Relaxed structures from a DFT study of Sb on As's site at the coherent twin boundary on (111) in GaAs (F-43m); a rotation twin

They can include metastable forms, forms that only their symmetry keeps from distorting, and reference structures, such as a clean host or a free molecule. Many lattices were held, and may come from another functional. Learned potentials proposed many of the starting structures, and made any amorphous part.

A periodic cell with the fault and a point defect at one site (119 As, 120 Ga and 1 Sb atoms), relaxed in r2SCAN:
240
Lattice="12.0318 -6.9465 0 0 13.8931 0 0 0 32.7749" pbc="T T T"
As 6.022 -3.476 2.442
As 10.011 -3.44 2.441
Sb 0.002 0.001 2.439
As 4.049 -0.002 2.441
As 8.022 0 2.437
As 10.006 3.443 2.441
As 2.023 3.507 2.441
As 6.011 3.471 2.442
As 4.011 6.947 2.437
As 7.985 6.945 2.441
As 0.001 6.954 2.442
As 2.027 10.39 2.441
Ga 8.024 -4.632 3.265
Ga 2.114 -1.219 3.305
Ga 6.039 -1.164 3.263
Ga 10.023 -1.135 3.262
Ga 4.009 2.315 3.265
Ga 8.006 2.301 3.262
Ga 0.002 2.44 3.304
Ga 9.921 5.728 3.304
Ga 2.011 5.812 3.263
Ga 5.995 5.783 3.262
Ga 4.028 9.248 3.262
Ga 0.001 9.266 3.265
As 8.02 -4.631 5.718
As 2.027 -1.17 5.747
As 6.02 -1.162 5.719
As 10.028 -1.153 5.719
As 0.001 2.34 5.746
As 4.012 2.316 5.718
As 8.017 2.314 5.719
As 2.004 5.794 5.719
As 6.013 5.785 5.719
As 10.005 5.776 5.746
As 0 9.261 5.718
As 4.016 9.261 5.719
Ga 10.025 -5.787 6.54
Ga 8.026 -2.313 6.543
Ga 2.009 1.16 6.54
Ga 6.017 1.153 6.543
Ga 10.024 1.16 6.543
Ga 4.007 4.633 6.543
Ga 2.01 8.107 6.543
Ga 6.016 8.1 6.543
Ga 0.001 11.575 6.54
Ga 4.026 -2.324 6.566
Ga 0.001 4.648 6.566
Ga 8.007 4.622 6.566
As 8.024 -2.317 9.012
As 2.005 1.156 9.01
As 6.014 1.154 9.012
As 10.025 1.159 9.012
As -0.001 4.638 9.028
As 4.007 4.63 9.012
As 8.012 4.625 9.028
As 2.006 8.106 9.012
As 6.017 8.101 9.012
As 10.027 8.103 9.01
As -0.001 11.577 9.01
As 4.018 11.572 9.028
Ga 6.021 -1.159 9.838
Ga 10.023 -1.154 9.838
Ga -0.001 2.315 9.831
Ga 4.009 2.314 9.831
Ga 8.017 2.309 9.837
Ga 2.007 5.793 9.837
Ga 6.009 5.787 9.838
Ga 10.024 5.787 9.831
Ga -0.001 9.262 9.831
Ga 4.013 9.256 9.838
Ga 8.021 9.26 9.831
Ga 2.006 12.733 9.83
As 6.018 -1.159 12.289
As 10.025 -1.158 12.289
As 0 2.313 12.284
As 4.01 2.314 12.284
As 8.02 2.312 12.289
As 2.006 5.788 12.289
As 6.013 5.787 12.289
As 10.026 5.787 12.284
As -0.001 9.261 12.284
As 4.011 9.258 12.29
As 8.021 9.26 12.284
As 2.005 12.734 12.284
Ga 10.026 -3.476 13.101
Ga 4.01 -0.002 13.101
Ga 8.021 -0.002 13.109
Ga 2.004 3.471 13.101
Ga 6.014 3.471 13.103
Ga 10.025 3.472 13.101
Ga -0.001 6.945 13.103
Ga 4.01 6.944 13.109
Ga 8.02 6.944 13.101
Ga 2.004 10.418 13.101
Ga 6.016 10.417 13.103
Ga -0.001 13.891 13.102
As 10.026 -3.475 15.556
As 4.01 -0.002 15.556
As 8.021 -0.002 15.561
As 2.005 3.471 15.556
As 6.015 3.472 15.557
As 10.026 3.472 15.556
As 0 6.945 15.557
As 4.01 6.945 15.561
As 8.021 6.945 15.556
As 2.005 10.418 15.556
As 6.016 10.418 15.557
As 0 13.891 15.556
Ga 8.021 -2.318 16.374
Ga 2.004 1.156 16.373
Ga 6.014 1.156 16.374
Ga 10.027 1.157 16.374
Ga -0.001 4.629 16.373
Ga 4.01 4.628 16.374
Ga 8.021 4.629 16.373
Ga 2.004 8.103 16.374
Ga 6.016 8.103 16.375
Ga 10.026 8.102 16.373
Ga -0.001 11.576 16.373
Ga 4.01 11.576 16.373
As 10.026 -5.789 18.828
As 4.01 -2.316 18.828
As 8.021 -2.316 18.829
As 2.006 1.158 18.828
As 6.015 1.158 18.828
As 10.027 1.158 18.828
As 0 4.63 18.828
As 4.011 4.63 18.829
As 8.022 4.631 18.828
As 2.005 8.104 18.828
As 6.016 8.104 18.829
As 0 11.577 18.828
Ga 8.021 -4.632 19.646
Ga 2.004 -1.158 19.645
Ga 6.015 -1.158 19.644
Ga 10.026 -1.158 19.644
Ga 0 2.314 19.645
Ga 4.01 2.315 19.646
Ga 8.021 2.315 19.644
Ga 2.005 5.788 19.644
Ga 6.016 5.788 19.644
Ga 10.027 5.789 19.645
Ga 0 9.262 19.646
Ga 4.01 9.262 19.644
As 8.021 -4.63 22.099
As 2.006 -1.157 22.098
As 6.017 -1.156 22.097
As 10.026 -1.157 22.097
As 0.001 2.317 22.098
As 4.012 2.317 22.099
As 8.022 2.316 22.097
As 2.007 5.79 22.097
As 6.016 5.791 22.097
As 10.027 5.79 22.098
As 0.001 9.262 22.099
As 4.011 9.262 22.097
Ga 6.014 -3.471 22.918
Ga 10.027 -3.472 22.92
Ga 0 0.001 22.922
Ga 4.011 0 22.92
Ga 8.021 0.001 22.922
Ga 2.005 3.475 22.92
Ga 6.018 3.475 22.918
Ga 10.026 3.474 22.92
Ga 0 6.945 22.918
Ga 4.011 6.947 22.921
Ga 8.021 6.947 22.92
Ga 2.006 10.42 22.92
As 6.012 -3.468 25.385
As 10.027 -3.471 25.387
As 0.001 0.002 25.389
As 4.013 0.003 25.387
As 8.022 0.002 25.39
As 2.008 3.476 25.387
As 6.022 3.478 25.385
As 10.028 3.475 25.387
As 0.001 6.943 25.385
As 4.012 6.949 25.39
As 8.022 6.949 25.388
As 2.006 10.421 25.387
Ga 8.017 -4.625 26.199
Ga 2.008 -1.156 26.207
Ga 6.017 -1.154 26.209
Ga 10.028 -1.156 26.209
Ga 0.002 2.319 26.207
Ga 4.018 2.321 26.199
Ga 8.024 2.318 26.21
Ga 2.008 5.79 26.209
Ga 6.018 5.792 26.21
Ga 10.027 5.791 26.207
Ga 0.002 9.258 26.199
Ga 4.011 9.264 26.209
As 8.012 -4.623 28.649
As 4.023 2.324 28.649
As 0.001 9.252 28.649
As 2.007 -1.156 28.659
As 6.016 -1.154 28.664
As 10.027 -1.157 28.664
As 0.001 2.319 28.658
As 8.024 2.318 28.664
As 2.007 5.79 28.664
As 6.018 5.792 28.664
As 10.027 5.791 28.659
As 4.01 9.264 28.664
Ga 10.014 -5.778 29.458
Ga 4.011 -2.313 29.48
Ga 8.021 -2.313 29.481
Ga 2.021 1.168 29.458
Ga 6.019 1.161 29.481
Ga 10.028 1.158 29.481
Ga 0.001 4.633 29.48
Ga 4.014 4.634 29.481
Ga 8.023 4.634 29.48
Ga 2.006 8.105 29.481
Ga 6.016 8.108 29.481
Ga 0.002 11.564 29.458
As 10.008 -5.776 31.905
As 4.015 -2.316 31.938
As 8.023 -2.315 31.937
As 2.026 1.17 31.906
As 6.017 1.159 31.937
As 10.027 1.159 31.937
As 0.001 4.637 31.937
As 4.012 4.632 31.937
As 8.019 4.631 31.938
As 2.006 8.106 31.937
As 6.017 8.106 31.937
As 0.001 11.556 31.905
Ga 0.001 0.001 32.624
Ga 6.02 -3.473 32.76
Ga 10.031 -3.469 32.757
Ga 4.013 -0.002 32.756
Ga 8.022 0.001 32.755
Ga 2.004 3.478 32.757
Ga 6.015 3.473 32.76
Ga 10.024 3.476 32.757
Ga 4.012 6.948 32.755
Ga 8.021 6.945 32.757
Ga 0.001 6.952 32.761
Ga 2.011 10.423 32.757

A periodic cell with the fault and a point defect at one site (119 As, 120 Ga and 1 Sb atoms), relaxed in r2SCAN:
240
Lattice="12.0318 -6.9465 0 0 13.8931 0 0 0 32.7749" pbc="T T T"
As 12.03 -6.945 2.439
As 6.014 -3.471 2.438
As 10.025 -3.472 2.438
As 4.009 0.002 2.438
As 8.019 0.002 2.434
As 12.03 0.001 2.438
As 2.004 3.475 2.438
As 6.014 3.475 2.438
As 10.025 3.475 2.438
As 4.009 6.948 2.434
As 8.02 6.948 2.438
As 2.003 10.422 2.438
Ga 8.019 -4.629 3.254
Ga 12.03 -4.629 3.255
Ga 2.004 -1.156 3.256
Ga 6.016 -1.155 3.252
Ga 10.024 -1.155 3.252
Ga 4.01 2.318 3.254
Ga 8.02 2.316 3.252
Ga 12.03 2.317 3.254
Ga 2.005 5.791 3.252
Ga 6.013 5.791 3.252
Ga 10.025 5.791 3.255
Ga 4.009 9.263 3.252
As 8.016 -4.628 5.708
As 12.028 -4.627 5.708
As 2.002 -1.156 5.708
As 6.015 -1.154 5.705
As 10.02 -1.153 5.705
As 4.007 2.319 5.708
As 8.016 2.315 5.705
As 12.028 2.317 5.708
As 2.003 5.793 5.705
As 6.009 5.792 5.705
As 10.021 5.791 5.708
As 4.007 9.262 5.705
Ga 10.022 -5.785 6.53
Ga 4.012 -2.316 6.522
Ga 8.018 -2.313 6.532
Ga 12.028 -2.307 6.522
Ga 2.003 1.161 6.53
Ga 6.012 1.16 6.532
Ga 10.023 1.161 6.532
Ga 4.006 4.634 6.532
Ga 8.012 4.631 6.522
Ga 12.028 4.633 6.53
Ga 2.002 8.108 6.532
Ga 6.013 8.107 6.532
As 10.021 -5.786 8.998
As 4.017 -2.319 8.986
As 8.018 -2.313 9.001
As 12.027 -2.3 8.986
As 2.001 1.161 8.998
As 6.01 1.158 9.001
As 10.02 1.161 9.001
As 4.003 4.634 9.001
As 8.005 4.627 8.986
As 12.027 4.633 8.997
As 2.001 8.108 9.001
As 6.011 8.105 9.001
Ga 8.016 -4.629 9.821
Ga 12.026 -4.612 9.799
Ga 2.014 -1.164 9.799
Ga 6.012 -1.157 9.821
Ga 10.021 -1.154 9.821
Ga 4.005 2.318 9.821
Ga 8.014 2.317 9.821
Ga 12.026 2.319 9.821
Ga 1.999 5.793 9.821
Ga 6.009 5.789 9.821
Ga 10.006 5.783 9.799
Ga 4.007 9.264 9.821
As 12.028 -4.608 12.245
As 2.02 -1.167 12.244
As 10.004 5.78 12.245
As 8.014 -4.628 12.277
As 6.012 -1.156 12.276
As 10.023 -1.157 12.276
As 4.01 2.319 12.277
As 8.018 2.317 12.276
As 12.028 2.313 12.276
As 2.002 5.79 12.276
As 6.013 5.791 12.276
As 4.006 9.264 12.276
Ga 12.027 6.947 12.966
Ga 6.009 -3.47 13.099
Ga 10.019 -3.474 13.095
Ga 4.007 0.005 13.096
Ga 8.018 0.001 13.094
Ga 12.028 -0.002 13.099
Ga 2.005 3.473 13.096
Ga 6.015 3.477 13.099
Ga 10.026 3.472 13.096
Ga 4.007 6.948 13.093
Ga 8.016 6.951 13.097
Ga 1.998 10.419 13.096
As 4.009 6.947 15.55
As 6.009 -3.47 15.555
As 10.005 -3.443 15.555
Sb -0.001 0 15.555
As 4.047 0.003 15.556
As 8.02 0 15.55
As 10.009 3.44 15.556
As 2.025 3.504 15.556
As 6.02 3.476 15.555
As -0.001 6.94 15.555
As 7.983 6.95 15.557
As 2.02 10.387 15.556
Ga 9.92 -5.727 16.419
Ga 4.007 -2.314 16.377
Ga 8.004 -2.3 16.375
Ga 12.031 -2.319 16.377
Ga 10.02 1.135 16.375
Ga 2.111 1.219 16.419
Ga 6.037 1.164 16.375
Ga 12.03 4.508 16.419
Ga 4.026 4.647 16.375
Ga 8.023 4.633 16.377
Ga 2.009 8.082 16.375
Ga 5.993 8.11 16.375
As 4.014 -2.318 18.833
As 8.02 -2.316 18.833
As 6.021 1.159 18.833
As 10.03 1.152 18.833
As 0.002 4.631 18.833
As 4.016 4.63 18.833
As 8.021 4.628 18.832
As 2.007 8.099 18.833
As 6.015 8.105 18.833
As 10.007 -5.778 18.863
As 2.029 1.169 18.863
As 0.002 11.551 18.863
Ga 10.025 5.785 19.65
Ga 8.008 -4.624 19.675
Ga 2.01 -1.161 19.65
Ga 6.018 -1.156 19.652
Ga 10.026 -1.161 19.652
Ga 0.002 2.317 19.65
Ga 4.028 2.322 19.675
Ga 8.026 2.312 19.652
Ga 2.01 5.786 19.652
Ga 6.017 5.79 19.652
Ga 0.002 9.243 19.675
Ga 4.01 9.259 19.652
As 8.017 -4.629 22.122
As 2.011 -1.161 22.105
As 6.019 -1.159 22.107
As 10.031 -1.162 22.107
As 0.005 2.314 22.106
As 4.024 2.318 22.122
As 8.027 2.313 22.107
As 2.01 5.785 22.107
As 6.022 5.787 22.107
As 10.031 5.786 22.105
As 0.005 9.25 22.122
As 4.014 9.26 22.107
Ga 6.014 -3.472 22.938
Ga 10.03 -3.476 22.932
Ga 0.004 -0.003 22.928
Ga 4.015 -0.002 22.932
Ga 8.025 -0.003 22.93
Ga 2.01 3.47 22.932
Ga 6.027 3.474 22.939
Ga 10.031 3.47 22.931
Ga 0.004 6.936 22.939
Ga 4.015 6.944 22.93
Ga 8.025 6.944 22.932
Ga 2.009 10.417 22.932
As 6.018 -3.474 25.404
As 10.032 -3.476 25.399
As 0.005 -0.002 25.397
As 4.016 -0.002 25.4
As 8.027 -0.002 25.399
As 2.011 3.471 25.399
As 6.024 3.473 25.404
As 10.032 3.471 25.399
As 0.005 6.941 25.404
As 4.016 6.944 25.399
As 8.027 6.944 25.399
As 2.011 10.418 25.399
Ga 8.026 -4.633 26.217
Ga 2.01 -1.16 26.218
Ga 6.021 -1.158 26.22
Ga 10.031 -1.161 26.22
Ga 0.006 2.313 26.218
Ga 4.017 2.314 26.218
Ga 8.028 2.313 26.22
Ga 2.012 5.785 26.22
Ga 6.022 5.788 26.22
Ga 10.033 5.787 26.218
Ga 0.006 9.259 26.217
Ga 4.015 9.259 26.22
As 8.025 -4.633 28.67
As 2.009 -1.159 28.671
As 6.02 -1.159 28.672
As 10.03 -1.159 28.672
As 0.004 2.314 28.671
As 4.014 2.314 28.67
As 8.025 2.314 28.672
As 2.01 5.787 28.672
As 6.02 5.788 28.672
As 10.031 5.787 28.671
As 0.004 9.261 28.67
As 4.014 9.26 28.672
Ga 10.031 -5.79 29.488
Ga 4.014 -2.317 29.487
Ga 8.025 -2.317 29.488
Ga 2.009 1.157 29.488
Ga 6.02 1.157 29.488
Ga 10.031 1.157 29.488
Ga 0.004 4.63 29.487
Ga 4.015 4.629 29.488
Ga 8.025 4.63 29.487
Ga 2.009 8.103 29.488
Ga 6.02 8.104 29.487
Ga 0.004 11.576 29.488
As 10.028 -5.789 31.942
As 4.012 -2.315 31.942
As 8.023 -2.316 31.942
As 2.007 1.158 31.942
As 6.017 1.158 31.942
As 10.028 1.158 31.941
As 0.001 4.631 31.942
As 4.012 4.631 31.941
As 8.023 4.631 31.942
As 2.006 8.105 31.942
As 6.018 8.105 31.941
As 0.001 11.578 31.942
Ga 6.017 -3.473 32.759
Ga 10.028 -3.473 32.759
Ga 0.002 0.001 32.76
Ga 4.012 0.001 32.759
Ga 8.023 0 32.756
Ga 2.007 3.474 32.759
Ga 6.018 3.474 32.759
Ga 10.028 3.474 32.759
Ga 0.001 6.947 32.759
Ga 4.012 6.947 32.756
Ga 8.023 6.947 32.759
Ga 2.007 10.42 32.759
